Relaxed structures: Pm-3n W(100) on Pnma Ni2Si(100)

2 cells of W(100) on 2 of Ni2Si(100), with [01-1] along [001]; the film is strained by +3.8% and −1.8% in the plane and −0.4% along its normal. The learned potential PET-MAD placed the film on the substrate, for up to three pairs of terminations. DFT then relaxed up to 6 Å on each side of the interface, with the rest of the substrate held and the rest of the film rigid, and the same atoms of each slab alone.

The interface (Ni40Si20W40), relaxed in r2SCAN+rVV10:
100
Lattice="0 6.9961 0 -7.396 0 0 0 0 38.4" pbc="T T F"
Ni -6.472 0.457 7.593
Ni -2.774 0.457 7.593
Si -6.471 2.733 7.678
Si -2.773 2.733 7.678
Si -4.623 6.284 8.057
Si -0.925 6.284 8.057
Ni -4.623 3.982 8.187
Ni -0.925 3.982 8.187
Ni -4.623 1.614 8.749
Ni -0.925 1.614 8.749
Ni -6.471 5.438 9.15
Ni -2.773 5.438 9.15
Si -6.47 0.747 9.911
Si -2.772 0.747 9.911
Ni -6.471 3.05 9.949
Ni -2.773 3.05 9.949
Si -4.621 4.261 10.457
Si -0.923 4.261 10.457
Ni -4.622 6.555 10.536
Ni -0.924 6.555 10.536
Ni -4.623 1.965 11.243
Ni -0.925 1.965 11.243
Ni -6.472 4.97 11.648
Ni -2.774 4.97 11.648
Ni -6.472 0.415 12.22
Ni -2.774 0.415 12.22
Si -6.471 2.7 12.426
Si -2.773 2.7 12.426
Si -4.622 6.198 12.83
Si -0.924 6.198 12.83
Ni -4.622 3.917 13.016
Ni -0.924 3.917 13.016
Ni -4.574 1.409 13.648
Ni -0.953 1.434 13.7
Ni -6.46 5.506 14.102
Ni -2.78 5.593 14.079
Ni -6.477 3.058 14.72
Ni -2.769 3.084 14.652
Si -6.438 0.765 14.779
Si -2.781 0.823 15.032
Si -4.596 4.25 15.32
Si -0.916 4.263 15.324
Ni -4.621 6.511 15.55
Ni -0.911 6.577 15.452
Ni -4.603 1.965 16.044
Ni -1.029 2.112 16.204
Ni -2.681 5.017 16.469
Ni -6.473 4.964 16.64
Ni -6.477 0.468 16.941
Ni -2.847 0.521 17.288
Si -6.448 2.713 17.324
Ni -4.426 3.758 17.603
Si -1.018 6.22 17.7
Si -4.651 6.134 17.953
Ni -0.744 3.99 18.343
Ni -4.888 1.381 18.648
Si -2.713 2.631 18.597
Ni -0.495 1.521 18.68
Ni -2.86 5.085 18.871
Ni -6.645 6.282 19.015
W -5.82 3.78 19.692
W -2.37 0.301 19.818
W -1.244 2.839 20.913
W -0.42 5.396 20.942
W -4.907 6.319 20.903
W -6.801 1.059 20.989
W -4.059 1.996 20.998
W -3.143 4.52 21.219
W -5.914 3.712 22.197
W -2.166 0.201 22.264
W -6.803 6.337 23.432
W -4.958 1.084 23.47
W -0.337 1.961 23.477
W -3.101 2.823 23.513
W -1.241 4.576 23.488
W -4.054 5.473 23.521
W -5.883 3.699 24.747
W -2.162 0.206 24.779
W -6.802 1.058 25.985
W -4.015 1.945 25.985
W -1.232 2.833 25.985
W -3.104 4.556 25.985
W -0.317 5.443 25.985
W -4.93 6.331 25.985
W -2.166 0.196 27.29
W -5.864 3.694 27.29
W -4.929 1.073 28.446
W -0.317 1.947 28.442
W -3.103 2.817 28.446
W -1.231 4.571 28.446
W -4.015 5.445 28.442
W -6.801 6.315 28.446
W -2.159 0.195 29.93
W -5.857 3.693 29.93
W -6.792 1.056 30.76
W -1.221 2.827 30.761
W -3.094 4.554 30.76
W -4.919 6.325 30.761
W -4.009 1.948 30.869
W -0.311 5.446 30.869

The strained slab of Pm-3n W(100) alone (W40), relaxed in r2SCAN+rVV10:
40
Lattice="0 6.9961 0 -7.396 0 0 0 0 24" pbc="T T F"
W -2.052 0.159 6.5
W -5.75 3.657 6.5
W -3.901 1.908 7.549
W -0.203 5.406 7.549
W -6.667 1.027 7.655
W -1.134 2.788 7.655
W -2.969 4.525 7.655
W -4.832 6.286 7.655
W -2.052 0.159 8.874
W -5.75 3.657 8.874
W -4.818 1.031 10.089
W -0.203 1.907 10.138
W -2.984 2.784 10.089
W -1.12 4.529 10.089
W -3.901 5.406 10.138
W -6.682 6.283 10.089
W -2.052 0.158 11.412
W -5.75 3.656 11.412
W -6.687 1.021 12.609
W -3.9 1.907 12.61
W -1.117 2.795 12.609
W -2.989 4.519 12.609
W -0.202 5.405 12.61
W -4.815 6.293 12.609
W -2.051 0.158 13.915
W -5.749 3.656 13.915
W -4.814 1.035 15.07
W -0.202 1.91 15.067
W -2.988 2.78 15.07
W -1.116 4.534 15.07
W -3.9 5.408 15.067
W -6.686 6.278 15.07
W -2.045 0.158 16.555
W -5.743 3.656 16.555
W -6.677 1.019 17.385
W -1.106 2.79 17.386
W -2.979 4.517 17.385
W -4.804 6.288 17.386
W -3.894 1.911 17.494
W -0.196 5.409 17.494

The interface (Ni40Si20W40), relaxed in r2SCAN+rVV10:
100
Lattice="0 6.9961 0 -7.396 0 0 0 0 38.4" pbc="T T F"
Ni -6.472 0.457 7.306
Ni -2.774 0.457 7.306
Si -6.471 2.733 7.391
Si -2.773 2.733 7.391
Si -4.623 6.284 7.771
Si -0.925 6.284 7.771
Ni -4.623 3.982 7.901
Ni -0.925 3.982 7.901
Ni -4.623 1.614 8.463
Ni -0.925 1.614 8.463
Ni -6.471 5.438 8.863
Ni -2.773 5.438 8.863
Si -6.47 0.747 9.624
Si -2.772 0.747 9.624
Ni -6.471 3.05 9.662
Ni -2.773 3.05 9.662
Si -4.621 4.261 10.17
Si -0.923 4.261 10.17
Ni -4.622 6.555 10.249
Ni -0.924 6.555 10.249
Ni -4.623 1.965 10.957
Ni -0.925 1.965 10.957
Ni -6.472 4.97 11.361
Ni -2.774 4.97 11.361
Ni -6.472 0.415 11.933
Ni -2.774 0.415 11.933
Si -6.471 2.7 12.14
Si -2.773 2.7 12.14
Si -4.622 6.198 12.543
Si -0.924 6.198 12.543
Ni -4.622 3.917 12.729
Ni -0.924 3.917 12.729
Ni -4.593 1.414 13.427
Ni -0.947 1.425 13.401
Ni -6.453 5.543 13.787
Ni -2.784 5.581 13.827
Ni -2.795 3.079 14.347
Ni -6.462 3.029 14.397
Si -6.454 0.776 14.57
Si -2.778 0.842 14.747
Si -0.96 4.27 14.987
Si -4.604 4.245 15.053
Ni -0.923 6.565 15.182
Ni -4.594 6.539 15.286
Ni -1.013 2.136 15.855
Ni -4.512 2.088 16
Ni -6.506 4.829 16.143
Ni -2.752 4.824 16.315
Ni -6.455 0.398 16.726
Ni -2.747 0.447 16.966
Si -6.5 2.684 17.208
Si -0.981 6.122 17.412
Si -4.516 6.319 17.62
Si -2.796 2.598 17.808
Ni -4.694 3.945 17.781
Ni -0.874 3.868 17.965
Ni -0.784 1.324 18.136
Ni -6.473 5.559 18.326
Ni -5.265 1.339 18.701
Ni -2.71 5.374 18.755
W -2.989 0.67 20.095
W -3.916 3.273 20.101
W -0.263 6.754 20.101
W -6.649 4.011 20.171
W -4.884 5.88 20.243
W -1.226 2.434 20.255
W -5.768 1.477 21.196
W -2.062 5.056 21.212
W -1.118 0.637 22.591
W -2.994 2.374 22.602
W -0.202 3.269 22.614
W -4.817 4.131 22.61
W -6.686 5.868 22.581
W -3.893 6.77 22.59
W -5.768 1.504 23.776
W -2.057 5.005 23.779
W -3.001 0.643 25.076
W -1.128 2.367 25.075
W -3.913 3.256 25.076
W -6.699 4.141 25.076
W -4.826 5.865 25.075
W -0.215 6.754 25.076
W -5.759 1.505 26.309
W -2.062 5.003 26.309
W -1.118 0.634 27.591
W -3.004 2.374 27.592
W -0.212 3.255 27.569
W -4.816 4.133 27.591
W -6.702 5.872 27.592
W -3.91 6.753 27.569
W -5.76 1.506 28.834
W -2.062 5.004 28.834
W -2.974 0.637 30
W -1.148 2.38 30.004
W -6.672 4.135 30
W -4.846 5.878 30.004
W -3.91 3.261 30.239
W -0.212 6.759 30.239
W -5.759 1.512 31.198
W -2.061 5.01 31.198

The strained slab of Pm-3n W(100) alone (W40), relaxed in r2SCAN+rVV10:
40
Lattice="0 6.9961 0 -7.396 0 0 0 0 25.6" pbc="T T F"
W -3.908 3.256 7.29
W -0.21 6.754 7.29
W -2.966 0.651 7.385
W -1.154 2.361 7.387
W -6.664 4.149 7.385
W -4.852 5.859 7.388
W -5.756 1.508 8.208
W -2.058 5.006 8.208
W -1.113 0.631 9.719
W -3.002 2.383 9.72
W -0.208 3.257 9.719
W -4.811 4.129 9.719
W -6.7 5.881 9.72
W -3.906 6.755 9.719
W -5.756 1.507 10.879
W -2.058 5.005 10.879
W -2.995 0.644 12.184
W -1.122 2.368 12.182
W -3.907 3.257 12.183
W -6.693 4.142 12.184
W -4.82 5.866 12.182
W -0.209 6.755 12.183
W -5.754 1.506 13.417
W -2.056 5.004 13.417
W -1.112 0.635 14.698
W -2.998 2.374 14.7
W -0.207 3.256 14.676
W -4.81 4.133 14.698
W -6.696 5.873 14.7
W -3.905 6.754 14.676
W -5.755 1.507 15.942
W -2.057 5.005 15.942
W -2.969 0.638 17.107
W -1.142 2.381 17.111
W -6.667 4.136 17.107
W -4.84 5.879 17.111
W -3.905 3.262 17.346
W -0.207 6.76 17.346
W -5.754 1.513 18.305
W -2.056 5.011 18.305

The interface (Ni40Si20W40), relaxed in r2SCAN+rVV10:
100
Lattice="0 6.9961 0 -7.396 0 0 0 0 38.4" pbc="T T F"
Ni -6.471 4.843 7.222
Ni -2.773 4.843 7.222
Ni -6.47 0.346 7.841
Ni -2.772 0.346 7.841
Si -6.469 2.627 7.875
Si -2.771 2.627 7.875
Si -4.62 6.073 7.926
Si -0.922 6.073 7.926
Ni -4.621 3.864 8.532
Ni -0.923 3.864 8.532
Ni -4.621 1.465 8.999
Ni -0.923 1.465 8.999
Ni -6.469 5.466 9.523
Ni -2.771 5.466 9.523
Si -6.469 0.732 10.202
Si -2.771 0.732 10.202
Ni -6.471 3.023 10.165
Ni -2.773 3.023 10.165
Si -4.621 4.254 10.765
Si -0.923 4.254 10.765
Ni -4.621 6.543 10.851
Ni -0.923 6.543 10.851
Ni -4.624 1.973 11.496
Ni -0.926 1.973 11.496
Ni -6.472 4.97 11.938
Ni -2.774 4.97 11.938
Ni -6.471 0.418 12.517
Ni -2.773 0.418 12.517
Si -6.471 2.7 12.703
Si -2.773 2.7 12.703
Si -4.622 6.198 13.107
Si -0.924 6.198 13.107
Ni -4.622 3.917 13.293
Ni -0.924 3.917 13.293
Ni -4.584 1.414 13.963
Ni -0.995 1.4 13.963
Ni -6.495 5.624 14.408
Ni -2.773 5.636 14.419
Ni -6.408 3.148 14.867
Ni -2.776 3.099 14.982
Si -6.503 0.855 15.176
Si -2.799 0.849 15.412
Si -0.911 4.415 15.482
Si -4.607 4.317 15.631
Ni -4.672 6.568 15.823
Ni -0.979 6.635 15.972
Ni -0.741 2.282 16.266
Ni -4.704 2.054 16.38
Ni -6.529 4.829 16.894
Ni -2.635 4.904 16.882
Ni -6.562 0.407 17.403
Si -2.714 2.606 17.494
Ni -3.031 0.238 17.669
Si -6.459 2.661 17.936
Ni -4.489 3.851 18.067
Si -4.926 6.089 18.061
Si -1.139 6.089 18.325
Ni -1.059 1.406 18.413
Ni -0.872 3.9 18.547
Ni -4.809 1.426 18.942
W -6.611 6.587 20.049
W -2.872 3.028 20.08
W -3.794 5.666 20.22
W -5.678 3.955 20.268
W -2.047 0.464 20.423
W -0.033 2.177 20.442
W -1.033 4.828 21.172
W -4.725 1.293 21.378
W -3.783 3.929 22.639
W -5.656 5.679 22.635
W -0.091 0.418 22.692
W -1.973 2.184 22.695
W -6.568 3.075 22.729
W -2.886 6.53 22.712
W -1.03 4.801 23.818
W -4.723 1.302 23.901
W -1.964 0.438 25.163
W -0.091 2.163 25.162
W -2.876 3.051 25.163
W -5.662 3.936 25.163
W -3.789 5.661 25.162
W -6.574 6.55 25.163
W -4.723 1.3 26.396
W -1.025 4.798 26.396
W -0.081 0.43 27.678
W -1.967 2.169 27.679
W -6.571 3.05 27.656
W -3.779 3.928 27.678
W -5.665 5.667 27.679
W -2.873 6.549 27.656
W -4.723 1.301 28.921
W -1.026 4.799 28.921
W -1.937 0.432 30.087
W -0.111 2.176 30.09
W -5.635 3.93 30.087
W -3.809 5.674 30.09
W -2.873 3.056 30.326
W -6.571 6.554 30.326
W -4.722 1.307 31.284
W -1.024 4.805 31.284
